Relaxed structures from a DFT study of Al(iPr-amd)Cl adsorbed on Al/Co-terminated CoAl(110)

They can include metastable forms and reference structures, such as a clean host or a free molecule. Learned potentials proposed many of the starting structures, and made any amorphous part.

A slab (Al57C8ClCo56H17N2), relaxed in rev-vdW-DF2 with the first 56 atoms held:
141
Lattice="13.9062 0 0 -4.6354 11.472 0 0 0 25" pbc="T T F"
Al 0 0 6
Al 6.953 0 6
Co 4.635 0.819 6
Co 11.589 0.819 6
Al 2.318 1.639 6
Al 9.271 1.639 6
Co 0 2.458 6
Co 6.953 2.458 6
Al 4.635 3.278 6
Al 11.589 3.278 6
Co 2.318 4.097 6
Co 9.271 4.097 6
Al 0 4.917 6
Al 6.953 4.917 6
Co -2.318 5.736 6
Co 4.635 5.736 6
Al 2.318 6.555 6
Al 9.271 6.555 6
Co 0 7.375 6
Co 6.953 7.375 6
Al -2.318 8.194 6
Al 4.635 8.194 6
Co 2.318 9.014 6
Co 9.271 9.014 6
Al 0 9.833 6
Al 6.953 9.833 6
Co -2.318 10.653 6
Co 4.635 10.653 6
Al 3.477 0 8.007
Al 10.43 0 8.007
Co 1.159 0.819 8.007
Co 8.112 0.819 8.007
Al 5.794 1.639 8.007
Al 12.747 1.639 8.007
Co 3.477 2.458 8.007
Co 10.43 2.458 8.007
Al 1.159 3.278 8.007
Al 8.112 3.278 8.007
Co -1.159 4.097 8.007
Co 5.794 4.097 8.007
Al 3.477 4.917 8.007
Al 10.43 4.917 8.007
Co 1.159 5.736 8.007
Co 8.112 5.736 8.007
Al -1.159 6.555 8.007
Al 5.794 6.555 8.007
Co 3.477 7.375 8.007
Co 10.43 7.375 8.007
Al 1.159 8.194 8.007
Al 8.112 8.194 8.007
Co -1.159 9.014 8.007
Co 5.794 9.014 8.007
Al -3.477 9.833 8.007
Al 3.477 9.833 8.007
Co 1.159 10.653 8.007
Co 8.112 10.653 8.007
Al 0.001 0 10.017
Al 6.953 0.005 10.008
Co 4.633 0.819 9.994
Co 11.589 0.819 9.996
Al 2.317 1.637 10.017
Al 9.271 1.64 10.009
Co 0.001 2.457 9.994
Co 6.951 2.462 9.988
Al 4.633 3.275 10.012
Al 11.589 3.276 10.019
Co 2.314 4.099 9.992
Co 9.276 4.095 9.991
Al -0.004 4.914 10.013
Al 6.958 4.916 10.009
Co -2.318 5.736 9.994
Co 4.623 5.747 10.006
Al 2.32 6.558 10.048
Al 9.273 6.555 10.009
Co 0 7.372 9.994
Co 6.953 7.386 9.983
Al -2.32 8.193 10.019
Al 4.627 8.188 10.042
Co 2.325 8.999 10.007
Co 9.27 9.014 9.995
Al -0.003 9.833 10.014
Al 6.962 9.84 10.011
Co 4.645 10.649 9.984
Co -2.318 10.651 9.996
Co 1.159 0.814 11.941
Co 8.115 0.837 11.926
Co 10.424 2.443 11.941
Co 3.477 2.452 11.942
Co -1.156 4.097 11.943
Co 5.789 4.101 11.927
Co 1.132 5.72 11.941
Co 8.131 5.736 11.929
Co 10.409 7.372 11.942
Co -1.165 9.015 11.944
Co 1.162 10.653 11.928
Co 8.116 10.657 11.942
Co 5.801 9.019 11.975
Al 5.795 1.643 12.125
Al 12.745 1.642 12.131
Al 1.157 3.264 12.131
Al 8.109 3.285 12.12
Al 3.475 4.891 12.098
Al 10.437 4.904 12.131
Al -1.179 6.558 12.133
Al 5.835 6.553 12.053
Co 3.477 7.379 12.084
Al 1.134 8.204 12.102
Al 8.092 8.2 12.123
Al -3.478 9.828 12.13
Al 3.489 9.874 12.057
Al -1.156 11.47 12.134
Al 5.79 11.454 12.128
Al 5.426 8.753 14.239
Cl 3.576 7.378 14.484
H 7.421 5.897 14.551
H 3.044 11.273 14.66
H 9.849 1.151 14.822
H 9.17 7.729 14.882
C 7.252 5.889 15.642
N 6.569 8.235 15.729
N 5.225 9.988 15.728
H 6.213 5.577 15.821
C 3.071 11.147 15.756
C 9.859 0.987 15.912
C 8.977 7.703 15.966
H 2.559 10.205 16.004
H 7.929 5.135 16.071
H 7.143 0.511 16.195
H 10.909 0.98 16.243
C 7.535 7.264 16.241
C 4.512 11.147 16.262
H 9.35 1.842 16.383
H 9.692 6.995 16.415
H 9.18 8.706 16.37
C 6.133 9.293 16.425
H 7.394 7.183 17.335
H 4.479 11.052 17.363
C 6.568 9.648 17.817
H 6.69 10.733 17.918
H 7.513 9.162 18.08
H 5.803 9.328 18.542

A slab (Al57C8ClCo56H17N2), relaxed in rev-vdW-DF2 with the first 56 atoms held:
141
Lattice="13.9062 0 0 -4.6354 11.472 0 0 0 25" pbc="T T F"
Al 0 0 6
Al 6.953 0 6
Co 4.635 0.819 6
Co 11.589 0.819 6
Al 2.318 1.639 6
Al 9.271 1.639 6
Co 0 2.458 6
Co 6.953 2.458 6
Al 4.635 3.278 6
Al 11.589 3.278 6
Co 2.318 4.097 6
Co 9.271 4.097 6
Al 0 4.917 6
Al 6.953 4.917 6
Co -2.318 5.736 6
Co 4.635 5.736 6
Al 2.318 6.555 6
Al 9.271 6.555 6
Co 0 7.375 6
Co 6.953 7.375 6
Al -2.318 8.194 6
Al 4.635 8.194 6
Co 2.318 9.014 6
Co 9.271 9.014 6
Al 0 9.833 6
Al 6.953 9.833 6
Co -2.318 10.653 6
Co 4.635 10.653 6
Al 3.477 0 8.007
Al 10.43 0 8.007
Co 1.159 0.819 8.007
Co 8.112 0.819 8.007
Al 5.794 1.639 8.007
Al 12.747 1.639 8.007
Co 3.477 2.458 8.007
Co 10.43 2.458 8.007
Al 1.159 3.278 8.007
Al 8.112 3.278 8.007
Co -1.159 4.097 8.007
Co 5.794 4.097 8.007
Al 3.477 4.917 8.007
Al 10.43 4.917 8.007
Co 1.159 5.736 8.007
Co 8.112 5.736 8.007
Al -1.159 6.555 8.007
Al 5.794 6.555 8.007
Co 3.477 7.375 8.007
Co 10.43 7.375 8.007
Al 1.159 8.194 8.007
Al 8.112 8.194 8.007
Co -1.159 9.014 8.007
Co 5.794 9.014 8.007
Al -3.477 9.833 8.007
Al 3.477 9.833 8.007
Co 1.159 10.653 8.007
Co 8.112 10.653 8.007
Co 4.632 0.821 9.992
Co 11.594 0.816 9.99
Al 2.314 1.636 10.013
Al 9.276 1.638 10.009
Co 0.001 2.458 9.994
Co 6.941 2.47 10.007
Al 4.638 3.28 10.048
Al 11.591 3.277 10.008
Co 2.318 4.093 9.993
Co 9.271 4.108 9.982
Al -0.002 4.915 10.019
Al 6.945 4.911 10.042
Co -2.318 5.736 9.995
Co 4.642 5.721 10.007
Al 2.314 6.555 10.014
Al 9.28 6.562 10.011
Co 0 7.372 9.996
Co 6.963 7.371 9.984
Al -2.316 8.194 10.017
Al 4.635 8.2 10.009
Co 2.316 9.014 9.994
Co 9.272 9.012 9.995
Al -0.001 9.831 10.017
Al 6.954 9.834 10.01
Co -2.316 10.651 9.994
Co 4.634 10.656 9.989
Al -4.634 11.47 10.019
Al 2.316 11.469 10.013
Co 1.162 0.819 11.943
Co 8.109 0.822 11.928
Co 3.45 2.441 11.941
Co 10.45 2.457 11.926
Co -1.179 4.092 11.941
Co 1.154 5.737 11.943
Co 3.481 7.373 11.928
Co 10.435 7.378 11.942
Co -1.158 9.007 11.941
Co 5.798 9.03 11.93
Co 1.16 10.646 11.942
Co 8.108 10.636 11.943
Co 8.12 5.741 11.974
Al 10.429 0.006 12.121
Al 5.793 1.613 12.101
Al 12.755 1.625 12.13
Al 1.139 3.279 12.133
Al 8.155 3.275 12.053
Co 5.798 4.098 12.085
Al 3.453 4.925 12.1
Al 10.41 4.92 12.125
Al -1.159 6.548 12.131
Al 5.807 6.594 12.057
Al 1.162 8.191 12.134
Al 8.11 8.175 12.126
Al -3.478 9.835 12.13
Al 3.477 9.835 12.126
Al -1.161 11.458 12.131
Al 7.767 5.463 14.24
Cl 5.858 4.172 14.486
H 9.433 2.399 14.621
H 5.711 8.262 14.577
H 11.386 4.04 14.791
H 8.009 9.334 14.915
C 9.324 2.455 15.718
N 8.883 4.861 15.716
N 7.662 6.702 15.738
C 5.652 8.091 15.666
H 5.03 7.2 15.837
C 11.236 4.096 15.882
H 8.271 2.256 15.966
C 7.919 9.153 15.999
H 9.948 1.657 16.148
H 5.149 8.965 16.107
C 9.77 3.821 16.235
H 11.556 5.095 16.216
H 11.895 3.346 16.347
C 7.047 7.92 16.263
C 8.527 5.943 16.422
H 8.934 9.026 16.405
H 7.47 10.05 16.451
H 9.675 3.809 17.336
H 6.927 7.802 17.356
C 9.021 6.23 17.81
H 10.106 6.074 17.87
H 8.796 7.256 18.117
H 8.548 5.541 18.527

A slab (Al57C8ClCo56H17N2), relaxed in rev-vdW-DF2 with the first 56 atoms held:
141
Lattice="13.9062 0 0 -4.6354 11.472 0 0 0 25" pbc="T T F"
Al 0 0 6
Al 6.953 0 6
Co 4.635 0.819 6
Co 11.589 0.819 6
Al 2.318 1.639 6
Al 9.271 1.639 6
Co 0 2.458 6
Co 6.953 2.458 6
Al 4.635 3.278 6
Al 11.589 3.278 6
Co 2.318 4.097 6
Co 9.271 4.097 6
Al 0 4.917 6
Al 6.953 4.917 6
Co -2.318 5.736 6
Co 4.635 5.736 6
Al 2.318 6.555 6
Al 9.271 6.555 6
Co 0 7.375 6
Co 6.953 7.375 6
Al -2.318 8.194 6
Al 4.635 8.194 6
Co 2.318 9.014 6
Co 9.271 9.014 6
Al 0 9.833 6
Al 6.953 9.833 6
Co -2.318 10.653 6
Co 4.635 10.653 6
Al 3.477 0 8.007
Al 10.43 0 8.007
Co 1.159 0.819 8.007
Co 8.112 0.819 8.007
Al 5.794 1.639 8.007
Al 12.747 1.639 8.007
Co 3.477 2.458 8.007
Co 10.43 2.458 8.007
Al 1.159 3.278 8.007
Al 8.112 3.278 8.007
Co -1.159 4.097 8.007
Co 5.794 4.097 8.007
Al 3.477 4.917 8.007
Al 10.43 4.917 8.007
Co 1.159 5.736 8.007
Co 8.112 5.736 8.007
Al -1.159 6.555 8.007
Al 5.794 6.555 8.007
Co 3.477 7.375 8.007
Co 10.43 7.375 8.007
Al 1.159 8.194 8.007
Al 8.112 8.194 8.007
Co -1.159 9.014 8.007
Co 5.794 9.014 8.007
Al -3.477 9.833 8.007
Al 3.477 9.833 8.007
Co 1.159 10.653 8.007
Co 8.112 10.653 8.007
Al 0.007 0.006 10.012
Al 6.949 0 10.014
Co 4.635 0.817 9.996
Co 11.598 0.816 9.983
Al 2.318 1.639 10.018
Al 9.27 1.644 10.008
Co 0.001 2.457 9.996
Co 6.95 2.458 9.994
Al 4.634 3.276 10.017
Al 11.589 3.279 10.009
Co 2.318 4.096 9.994
Co 9.269 4.101 9.988
Al 0.001 4.915 10.019
Al 6.951 4.914 10.012
Co -2.313 5.734 9.991
Co 4.631 5.738 9.992
Al 2.314 6.553 10.013
Al 9.275 6.555 10.009
Co 0 7.375 9.994
Co 6.941 7.386 10.006
Al -2.316 8.194 10.009
Al 4.637 8.197 10.047
Co 2.317 9.011 9.993
Co 9.27 9.025 9.984
Al -0.003 9.831 10.019
Al 6.944 9.828 10.043
Co 4.642 10.638 10.007
Co -2.319 10.653 9.995
Co 1.162 0.824 11.943
Co 8.115 0.82 11.928
Co 3.476 2.453 11.941
Co 10.433 2.477 11.926
Co -1.165 4.082 11.941
Co 5.794 4.091 11.942
Co 1.161 5.736 11.943
Co 8.107 5.74 11.927
Co 3.449 7.359 11.94
Co 10.449 7.376 11.929
Co -1.18 9.011 11.942
Co 1.152 10.654 11.943
Co 8.115 10.657 11.978
Al 10.44 0.041 12.054
Al 5.796 1.637 12.134
Al 12.743 1.621 12.129
Al 1.155 3.281 12.131
Al 8.112 3.282 12.125
Al 3.474 4.903 12.131
Al 10.427 4.924 12.12
Al -1.153 6.543 12.132
Al 5.793 6.529 12.097
Al 1.138 8.197 12.133
Al 8.152 8.192 12.054
Co 5.791 9.016 12.083
Al -3.498 9.838 12.126
Al 3.45 9.844 12.1
Al -1.161 11.466 12.131
Al 7.712 10.386 14.238
Cl 5.867 9.003 14.48
H 9.674 7.519 14.578
H 9.923 1.399 14.65
H 12.079 2.778 14.818
H -2.472 9.344 14.91
N 12.121 0.147 15.726
C 9.95 1.273 15.746
C 9.496 7.519 15.668
N 8.837 9.871 15.741
H 8.452 7.22 15.842
C 12.082 2.617 15.908
H 9.452 0.323 15.993
C -2.668 9.317 15.995
H 10.16 6.759 16.107
H 9.371 2.1 16.184
H -0.777 2.628 16.248
C 11.389 1.295 16.256
C 9.79 8.894 16.263
H 11.556 3.466 16.373
H -1.964 8.599 16.443
H -2.456 10.317 16.402
C 8.385 10.924 16.435
H 11.354 1.201 17.357
H 9.642 8.819 17.357
C 8.796 11.274 17.835
H -0.355 0.887 17.942
H -4.17 10.788 18.113
H 8.019 10.952 18.546

A slab (Al57C8ClCo56H17N2), relaxed in rev-vdW-DF2 with the first 56 atoms held:
141
Lattice="13.9062 0 0 -4.6354 11.472 0 0 0 25" pbc="T T F"
Al 0 0 6
Al 6.953 0 6
Co 4.635 0.819 6
Co 11.589 0.819 6
Al 2.318 1.639 6
Al 9.271 1.639 6
Co 0 2.458 6
Co 6.953 2.458 6
Al 4.635 3.278 6
Al 11.589 3.278 6
Co 2.318 4.097 6
Co 9.271 4.097 6
Al 0 4.917 6
Al 6.953 4.917 6
Co -2.318 5.736 6
Co 4.635 5.736 6
Al 2.318 6.555 6
Al 9.271 6.555 6
Co 0 7.375 6
Co 6.953 7.375 6
Al -2.318 8.194 6
Al 4.635 8.194 6
Co 2.318 9.014 6
Co 9.271 9.014 6
Al 0 9.833 6
Al 6.953 9.833 6
Co -2.318 10.653 6
Co 4.635 10.653 6
Al 3.477 0 8.007
Al 10.43 0 8.007
Co 1.159 0.819 8.007
Co 8.112 0.819 8.007
Al 5.794 1.639 8.007
Al 12.747 1.639 8.007
Co 3.477 2.458 8.007
Co 10.43 2.458 8.007
Al 1.159 3.278 8.007
Al 8.112 3.278 8.007
Co -1.159 4.097 8.007
Co 5.794 4.097 8.007
Al 3.477 4.917 8.007
Al 10.43 4.917 8.007
Co 1.159 5.736 8.007
Co 8.112 5.736 8.007
Al -1.159 6.555 8.007
Al 5.794 6.555 8.007
Co 3.477 7.375 8.007
Co 10.43 7.375 8.007
Al 1.159 8.194 8.007
Al 8.112 8.194 8.007
Co -1.159 9.014 8.007
Co 5.794 9.014 8.007
Al -3.477 9.833 8.007
Al 3.477 9.833 8.007
Co 1.159 10.653 8.007
Co 8.112 10.653 8.007
Al 0.002 0 10.017
Al 6.952 0.007 10.01
Co 4.633 0.82 9.995
Co 11.59 0.819 9.994
Al 2.317 1.637 10.017
Al 9.271 1.64 10.013
Co 0.001 2.457 9.994
Co 6.952 2.462 9.993
Al 4.635 3.275 10.014
Al 11.589 3.276 10.02
Co 2.314 4.098 9.992
Co 9.276 4.094 9.992
Al -0.004 4.914 10.013
Al 6.959 4.916 10.012
Co -2.318 5.736 9.995
Co 4.625 5.747 10.009
Al 2.32 6.556 10.046
Al 9.271 6.554 10.01
Co -0.001 7.372 9.993
Co 6.953 7.384 9.982
Al -2.32 8.192 10.019
Al 4.625 8.185 10.035
Co 2.321 8.998 10.003
Co 9.27 9.013 9.995
Al -0.004 9.834 10.014
Al 6.965 9.84 10.005
Co -2.318 10.65 9.996
Co 4.646 10.65 9.979
Co 1.158 0.813 11.941
Co 8.114 0.837 11.937
Co 10.425 2.443 11.944
Co 3.476 2.452 11.942
Co -1.157 4.097 11.943
Co 5.793 4.104 11.932
Co 1.133 5.72 11.94
Co 8.133 5.735 11.931
Co 10.408 7.37 11.942
Co -1.166 9.016 11.943
Co 5.798 9.016 11.949
Co 1.159 10.655 11.931
Co 8.116 10.654 11.939
Al 3.478 9.874 12.031
Al 5.795 1.644 12.133
Al 12.744 1.64 12.131
Al 1.156 3.264 12.131
Al 8.111 3.287 12.131
Al 3.477 4.89 12.097
Al 10.435 4.904 12.136
Al -1.18 6.558 12.133
Al 5.84 6.554 12.069
Co 3.473 7.378 12.081
Al 1.132 8.206 12.1
Al 8.089 8.195 12.131
Al -3.479 9.826 12.13
Al -1.158 11.47 12.135
Al 5.794 11.454 12.126
Al 5.296 8.818 14.178
H 8.376 0.164 14.445
Cl 3.528 7.362 14.478
H 7.431 6.312 14.873
H 8.966 8.359 15.122
H 10.32 1.423 15.404
N 4.927 10.277 15.39
C 4.059 11.444 15.496
H 8.721 2.114 15.751
N 6.307 8.615 15.807
H 2.281 10.246 15.863
C 9.383 1.259 15.959
C 7.223 6.368 15.956
H 6.216 5.963 16.132
H 6.719 0.508 16.229
C 8.736 8.378 16.199
C 5.784 9.759 16.281
C 2.783 11.131 16.282
H 7.957 5.726 16.465
C 7.335 7.809 16.452
H 8.816 9.42 16.544
H 9.5 7.78 16.72
H 9.601 1.263 17.036
H 3.001 10.932 17.344
H 7.15 7.804 17.544
H 6.82 11.203 17.472
C 6.132 10.356 17.612
H 5.233 10.735 18.113
H 6.621 9.621 18.262
